Relaxed crystal structures

MgZn3 (P63/mmc), relaxed in r2SCAN:
{"group": "P6_3/mmc", "cell": {"a": 5.721, "c": 4.381}, "sites": [["Mg", "2c", "1/3", "2/3", 0.25], ["Zn", "6h", 0.8396, 0.6792, 0.25]]}

K2MgGe (Cmcm), relaxed in r2SCAN:
{"group": "Cmcm", "cell": {"a": 10.629, "b": 8.304, "c": 6.3}, "sites": [["K", "8g", 0.1692, 0.3679, 0.25], ["Mg", "4a", 0, 0, 0], ["Ge", "4c", 0, 0.7512, 0.25]]}

K2MgGe (Cmcm), relaxed in r2SCANh:
{"group": "Cmcm", "cell": {"a": 10.645, "b": 8.299, "c": 6.319}, "sites": [["K", "8g", 0.1689, 0.3684, 0.25], ["Mg", "4a", 0, 0, 0], ["Ge", "4c", 0, 0.7519, 0.25]]}

K2MgAuAs (P63/mmc), relaxed in r2SCAN:
{"group": "P6_3/mmc", "cell": {"a": 4.497, "c": 18.186}, "sites": [["Au", "2a", 0, 0, 0], ["Mg", "2b", 0, 0, 0.25], ["As", "2d", "1/3", "2/3", 0.75], ["K", "4f", "1/3", "2/3", 0.1108]]}

Cs2MgAuAs (P63/mmc), relaxed in r2SCAN:
{"group": "P6_3/mmc", "cell": {"a": 4.56, "c": 21.281}, "sites": [["Au", "2a", 0, 0, 0], ["Mg", "2b", 0, 0, 0.25], ["As", "2d", "1/3", "2/3", 0.75], ["Cs", "4f", "1/3", "2/3", 0.1113]]}

Cs2MgAuAs (P4/nmm), relaxed in r2SCAN:
{"group": "P4/nmm", "origin": 2, "cell": {"a": 4.759, "c": 16.023}, "sites": [["Mg", "2a", 0.75, 0.25, 0], ["As", "2c", 0.25, 0.25, 0.0867], ["Cs", "2c", 0.25, 0.25, 0.3643], ["Au", "2c", 0.25, 0.25, 0.585], ["Cs", "2c", 0.25, 0.25, 0.8142]]}

Cs2MgAuAs (Cmcm), relaxed in r2SCAN:
{"group": "Cmcm", "cell": {"a": 4.723, "b": 30.54, "c": 4.759}, "sites": [["Au", "4c", 0, 0.0268, 0.25], ["Cs", "4c", 0, 0.1522, 0.25], ["Cs", "4c", 0, 0.4348, 0.25], ["As", "4c", 0, 0.2956, 0.25], ["Mg", "4c", 0, 0.7501, 0.25]]}

Cs2MgAgAs (Cmcm), relaxed in r2SCAN:
{"group": "Cmcm", "cell": {"a": 4.731, "b": 31.437, "c": 4.777}, "sites": [["Ag", "4c", 0, 0.0224, 0.25], ["Cs", "4c", 0, 0.155, 0.25], ["Cs", "4c", 0, 0.4312, 0.25], ["As", "4c", 0, 0.2942, 0.25], ["Mg", "4c", 0, 0.7501, 0.25]]}

Rb2MgAuAs (Cmcm), relaxed in r2SCAN:
{"group": "Cmcm", "cell": {"a": 4.652, "b": 28.983, "c": 4.685}, "sites": [["Au", "4c", 0, 0.0288, 0.25], ["Rb", "4c", 0, 0.1524, 0.25], ["Rb", "4c", 0, 0.4357, 0.25], ["As", "4c", 0, 0.2993, 0.25], ["Mg", "4c", 0, 0.7501, 0.25]]}
